Relaxed point defects in GaAl3Li4O8 (C2)

Each is one defect in a periodic cell, named by the atoms that it adds and removes. Nearby atoms may have rearranged, and its site needn't be the most stable one. Unless it was free, the lattice is the bulk crystal's, which may come from another functional.

One Ga vacancy (Al24Ga7Li32O64, net moment 1 μB), relaxed in r2SCAN:
127
Lattice="7.316 -7.3582 6.2694 14.632 0 12.5389 -14.6619 14.7164 0.0092" pbc="T T T"
O -2.145 3.312 2.854
O 1.332 -0.172 2.969
O -6.004 7.199 3.004
O -9.619 10.822 3.031
Li -0.004 1.265 3.138
Li -3.659 5.007 3.119
Li -7.344 8.624 3.14
Li 3.662 -2.369 3.154
O 3.822 1.36 4.548
O 0.156 5.005 4.542
O -3.492 8.671 4.588
O -7.179 12.383 4.598
Li 2.28 -0.003 4.662
Al 4.924 -0.014 4.683
Li -1.362 3.615 4.651
Al 1.276 3.644 4.685
Li -5.046 7.298 4.691
Al -2.38 7.307 4.698
Li -8.763 11.06 4.747
O 3.75 -1.336 4.758
O 0.143 2.28 4.76
O -3.483 5.93 4.761
Al -6.077 11.04 4.908
O -7.314 9.842 5.528
O 5.899 0.078 6.146
O 2.232 3.735 6.153
O -1.414 7.41 6.161
O -4.973 11.182 6.226
O 4.941 -3.535 6.322
Ga 3.542 -2.359 6.254
Li 7.315 -1.354 6.269
Ga -0.016 1.259 6.274
Li 3.641 2.267 6.271
Ga -3.69 4.94 6.289
Li -0.016 5.923 6.274
O -5.813 7.064 6.344
Li -3.663 9.625 6.289
O 1.391 0.063 6.388
O -2.264 3.735 6.394
O 7.282 -4.874 7.02
Al 6.045 -3.677 7.64
Li 8.73 -3.656 7.8
O 3.479 -1.356 7.78
O -0.176 2.28 7.788
O -3.769 5.958 7.811
Al -4.963 7.288 7.841
O 7.147 -2.334 7.949
Al 2.341 -0.01 7.864
Li 4.994 -0.008 7.861
Al -1.308 3.644 7.862
Li 1.329 3.615 7.896
Li -2.316 7.305 7.868
O 3.442 1.36 7.997
O -0.188 5.005 8.005
O -3.871 8.681 7.974
O -2.347 10.846 9.25
O 8.657 -0.199 9.25
O 4.897 3.499 9.262
O 1.33 7.155 9.273
Al 7.306 -1.334 9.391
Li 7.302 1.298 9.405
Li 3.627 5.007 9.429
Al -0.022 6.025 9.426
Li -0.019 8.657 9.412
Al -3.699 9.709 9.388
Li -3.694 12.347 9.394
O 9.587 -3.895 9.517
O 5.954 -0.204 9.544
Al 3.576 2.33 9.455
O -1.374 7.159 9.566
O 2.112 3.311 9.694
O 11.154 1.323 10.843
O 7.463 5.031 10.818
O 3.842 8.719 10.82
O 0.165 12.33 10.802
Li 9.6 -0.054 10.949
Li 5.931 3.632 10.932
Al 8.559 3.652 10.949
O 11.053 -1.4 11.006
Al 12.247 -0.07 10.976
O 7.429 2.295 11.034
O 3.805 6.002 11.037
Li 2.289 7.35 10.956
Al 4.943 7.349 10.953
O 0.16 9.641 11.035
Li -1.363 11 10.959
Al 1.303 10.996 10.951
O 9.491 3.762 12.431
O 5.893 7.421 12.429
O 2.242 11.076 12.435
Ga 14.631 -6.082 12.539
Ga 10.974 -2.418 12.528
Li 14.631 -1.382 12.539
O 13.096 -0.295 12.473
Ga 7.3 1.261 12.543
Li 10.946 2.266 12.528
Li 7.3 5.925 12.543
Li 3.643 9.625 12.546
Ga 3.742 4.999 12.562
O 12.358 -3.641 12.651
O 8.697 0.052 12.656
O 5.108 3.762 12.655
O 1.385 7.436 12.671
O 14.439 -5.075 14.051
Al 13.296 -3.72 14.135
Li 15.963 -3.716 14.127
O 10.767 -1.429 14.056
Al 9.663 -0.051 14.119
Li 12.33 -0.06 14.126
O 7.171 2.295 14.052
Al 6.04 3.652 14.138
O 3.533 6.022 14.059
Al 2.359 7.344 14.134
O 10.776 1.313 14.229
Li 8.669 3.633 14.154
Li 5.004 7.355 14.155
O 14.434 -2.387 14.285
O 7.137 5.031 14.268
O 3.462 8.718 14.269
Al 11.024 2.33 15.631
Al 18.298 -5.008 15.698
Al 14.62 -1.323 15.653
Al 7.296 6.035 15.703
O 16.947 -3.871 15.837
O 13.288 -0.159 15.812
O 9.703 3.499 15.824
O 5.952 7.186 15.848
